Relaxed structures: P63/mmc AuSn(10-10) on P21/c La2SiO5(010)

5 cells of AuSn(10-10) on 2 of La2SiO5(010), with [1-213] along [001]; the film is strained by +2.9% and −1.0% in the plane and −1.2% along its normal. The learned potential PET-MAD placed the film on the substrate, for up to three pairs of terminations. DFT then relaxed up to 6 Å on each side of the interface, with the rest of the substrate held and the rest of the film rigid, and the same atoms of each slab alone.

The strained slab of P63/mmc AuSn(10-10) alone (40 Au and 40 Sn atoms), relaxed in r2SCAN+rVV10:
80
Lattice="7.0117 0 0 1.0877 17.5877 0 0 0 26.88" pbc="T T F"
Sn 4.846 2.845 6.856
Sn 2.26 6.363 6.856
Sn 6.684 9.88 6.855
Sn 4.097 13.398 6.854
Sn 1.51 16.917 6.855
Au 5.033 0.207 8.005
Au 0.234 1.971 8.007
Au 2.446 3.724 8.005
Au 4.659 5.489 8.008
Au 6.871 7.242 8.005
Au 2.072 9.007 8.008
Au 4.283 10.761 8.005
Au 6.497 12.523 8.007
Au 1.696 14.278 8.004
Au 3.91 16.04 8.007
Sn 2.634 1.09 9.047
Sn 7.059 4.609 9.048
Sn 4.472 8.127 9.047
Sn 1.885 11.645 9.047
Sn 6.309 15.162 9.047
Sn 6.132 1.098 10.442
Sn 3.545 4.616 10.443
Sn 0.958 8.134 10.443
Sn 5.382 11.652 10.442
Sn 2.795 15.169 10.442
Au 1.529 0.231 11.606
Au 3.724 1.972 11.607
Au 5.954 3.748 11.605
Au 1.136 5.49 11.607
Au 3.366 7.266 11.606
Au 5.561 9.007 11.607
Au 0.779 10.784 11.606
Au 2.974 12.524 11.607
Au 5.203 14.301 11.605
Au 7.399 16.042 11.608
Sn 1.331 2.863 12.796
Sn 5.756 6.38 12.796
Sn 3.168 9.898 12.796
Sn 7.593 13.415 12.796
Sn 5.006 16.933 12.796
Sn 4.839 2.862 14.066
Sn 2.252 6.38 14.066
Sn 6.676 9.897 14.066
Sn 4.089 13.415 14.066
Sn 1.502 16.932 14.066
Au 5.027 0.227 15.285
Au 0.228 1.986 15.286
Au 2.439 3.745 15.285
Au 4.652 5.503 15.286
Au 6.864 7.262 15.285
Au 2.065 9.021 15.286
Au 4.277 10.78 15.285
Au 6.489 12.538 15.286
Au 1.69 14.297 15.285
Au 3.902 16.056 15.286
Sn 2.625 1.104 16.407
Sn 7.05 4.622 16.407
Sn 4.462 8.139 16.407
Sn 1.875 11.657 16.407
Sn 6.3 15.174 16.407
Sn 6.143 1.091 17.818
Sn 3.556 4.608 17.818
Sn 0.969 8.126 17.818
Sn 5.393 11.643 17.818
Sn 2.806 15.161 17.818
Au 1.535 0.188 18.885
Au 3.736 1.99 18.886
Au 5.96 3.705 18.885
Au 1.149 5.508 18.886
Au 3.373 7.223 18.885
Au 5.574 9.025 18.886
Au 0.785 10.74 18.885
Au 2.986 12.543 18.886
Au 5.21 14.258 18.885
Au 7.411 16.06 18.886
Sn 1.341 2.848 20.011
Sn 5.766 6.365 20.011
Sn 3.179 9.883 20.011
Sn 7.603 13.4 20.011
Sn 5.016 16.918 20.011
